Relaxed point defects in FeCo2Ga4 (I4/mmm)

Each is one defect in a periodic cell, named by the atoms that it adds and removes. Nearby atoms may have rearranged, and its site needn't be the most stable one. Unless it was free, the lattice is the bulk crystal's, which may come from another functional.

One Fe vacancy (Co16Fe7Ga32, net moment 2.6 μB), relaxed in r2SCAN:
55
Lattice="5.6772 5.6772 -5.7658 5.6772 5.6772 5.7658 5.6772 -5.6772 5.7658" pbc="T T T"
Fe 2.839 2.839 -2.883
Ga 4.264 4.264 -1.46
Ga 7.091 4.264 -1.46
Ga 7.091 7.091 -1.46
Ga 1.434 1.434 -1.335
Ga 9.92 1.434 -1.335
Ga 9.92 9.92 -1.335
Co 2.902 0 0
Fe 5.677 0 0
Co 8.452 0 0
Co 5.677 2.851 0
Fe 5.677 5.677 0
Co 8.503 5.677 0
Ga 1.434 1.434 1.335
Ga 9.92 1.434 1.335
Ga 9.92 9.92 1.335
Ga 4.284 -1.431 1.464
Ga 7.071 -1.431 1.464
Ga 4.284 1.431 1.464
Ga 7.071 1.431 1.464
Ga 4.264 4.264 1.46
Ga 7.091 4.264 1.46
Ga 9.924 4.284 1.464
Ga 12.785 4.284 1.464
Ga 7.091 7.091 1.46
Ga 9.924 7.071 1.464
Ga 12.785 7.071 1.464
Co 2.785 0 2.816
Co 8.57 0 2.816
Co 11.354 2.785 2.816
Co 11.354 8.57 2.816
Fe 2.839 -2.839 2.883
Fe 2.839 2.839 2.883
Fe 8.516 2.839 2.883
Co 5.677 -2.892 2.95
Co 5.677 2.892 2.95
Co 8.462 5.677 2.95
Co 14.247 5.677 2.95
Ga 4.246 -1.393 4.302
Ga 7.108 -1.393 4.302
Ga 4.246 1.393 4.302
Ga 7.108 1.393 4.302
Ga 9.941 1.414 4.306
Ga 9.961 4.246 4.302
Ga 12.748 4.246 4.302
Ga 9.961 7.108 4.302
Ga 12.748 7.108 4.302
Ga 7.111 4.243 4.431
Co 5.677 -2.775 5.766
Fe 5.677 0 5.766
Co 8.529 0 5.766
Co 5.677 2.775 5.766
Co 11.354 2.826 5.766
Ga 7.111 4.243 7.101
Ga 9.941 1.414 7.226

One Co vacancy (Co15Fe8Ga32, net moment 0.7 μB), relaxed in r2SCAN:
55
Lattice="5.6772 5.6772 -5.7658 5.6772 5.6772 5.7658 5.6772 -5.6772 5.7658" pbc="T T T"
Co 5.677 2.839 -2.875
Ga 4.247 1.424 -1.438
Ga 7.107 1.424 -1.438
Ga 7.107 4.253 -1.438
Ga 7.114 7.084 -1.422
Ga 9.918 7.116 -1.448
Ga 9.918 9.916 -1.448
Co 2.789 0.049 0
Fe 5.677 0.008 0
Co 8.565 0.049 0
Co 5.677 2.839 0
Co 8.565 5.628 0
Fe 5.677 5.67 0
Ga 4.247 1.424 1.438
Ga 7.107 1.424 1.438
Ga 10.004 1.415 1.447
Ga 12.705 1.415 1.447
Ga 7.107 4.253 1.438
Ga 10.004 4.263 1.447
Ga 12.705 4.263 1.447
Ga 7.114 7.084 1.422
Ga 9.918 7.116 1.448
Ga 9.918 9.916 1.448
Fe 2.879 -2.839 2.915
Fe 8.475 -2.839 2.915
Co 2.839 0 2.883
Co 8.516 0 2.883
Co 5.677 2.839 2.875
Fe 8.556 2.839 2.851
Co 11.354 2.839 2.919
Fe 14.153 2.839 2.851
Co 8.516 5.677 2.883
Ga 4.326 -1.415 4.319
Ga 7.028 -1.415 4.319
Ga 9.924 -1.424 4.328
Ga 7.113 1.439 4.317
Ga 9.917 1.407 4.344
Ga 7.113 4.238 4.317
Ga 9.917 4.27 4.344
Ga 12.792 4.27 4.344
Fe 5.677 0.046 5.766
Co 8.466 -0.049 5.766
Co 5.677 2.839 5.766
Co 11.354 2.839 5.766
Fe 5.677 5.631 5.766
Ga 9.924 -1.424 7.203
Ga 7.113 1.439 7.214
Ga 9.917 1.407 7.188
Ga 7.113 4.238 7.214
Ga 9.917 4.27 7.188
Ga 12.792 4.27 7.188
Co 8.516 0 8.649
Co 11.354 2.839 8.613
Ga 10.004 1.415 10.084
Ga 12.705 1.415 10.084

One Ga vacancy (Co16Fe8Ga31, net moment 3.9 μB), relaxed in r2SCAN:
55
Lattice="5.6772 5.6772 -5.7658 5.6772 5.6772 5.7658 5.6772 -5.6772 5.7658" pbc="T T T"
Ga 7.047 4.351 -4.287
Fe 2.846 2.84 -2.885
Co 5.682 2.852 -2.884
Fe 8.503 2.852 -2.894
Co 8.49 5.736 -2.889
Ga 1.442 1.426 -1.419
Ga 7.098 4.275 -1.444
Co 2.815 0.029 0.028
Co 8.521 0.022 0.009
Co 5.687 2.844 -0.013
Fe 11.364 5.634 0.034
Co 8.506 5.701 -0.019
Co 11.365 8.516 0.013
Ga 4.251 -1.402 1.449
Ga 9.933 -1.409 1.438
Ga 7.086 1.412 1.432
Ga 4.233 1.451 1.408
Ga 9.924 4.196 1.428
Ga 4.285 4.286 1.432
Ga 7.088 4.281 1.428
Ga 9.945 7.087 1.443
Ga 12.768 7.09 1.444
Ga 7.109 -1.391 1.459
Ga 10.062 1.457 1.52
Ga 7.113 7.088 1.451
Co 5.685 -2.836 2.881
Co 8.569 0.054 2.88
Co 5.688 2.844 2.877
Fe 8.481 2.84 2.875
Fe 2.907 2.852 2.895
Co 8.563 5.643 2.883
Co 14.141 5.64 2.87
Ga 12.709 1.483 4.205
Ga 4.253 -1.404 4.308
Ga 7.112 -1.396 4.302
Ga 9.937 -1.408 4.324
Ga 4.284 1.415 4.336
Ga 7.079 1.409 4.328
Ga 9.921 1.496 4.342
Ga 9.918 4.199 4.345
Ga 12.792 4.198 4.334
Ga 7.087 4.272 4.328
Ga 9.947 7.09 4.314
Ga 12.773 7.088 4.315
Fe 11.36 0.048 5.729
Fe 11.352 5.649 5.736
Fe 17.004 5.69 5.75
Co 5.688 -2.853 5.754
Co 8.515 0.006 5.765
Co 11.372 2.84 5.792
Co 7.115 -4.208 7.17
Ga 7.131 -1.556 7.19
Ga 9.927 1.413 7.222
Ga 9.947 -1.405 10.09
Ga 9.918 1.411 10.063
